Relaxed crystal structures

VFe (Fd-3m), relaxed in OFR2:
{"group": "Fd-3m", "origin": 1, "cell": {"a": 5.728}, "sites": [["Fe", "8a", 0, 0, 0], ["V", "8b", 0.5, 0.5, 0.5]]}
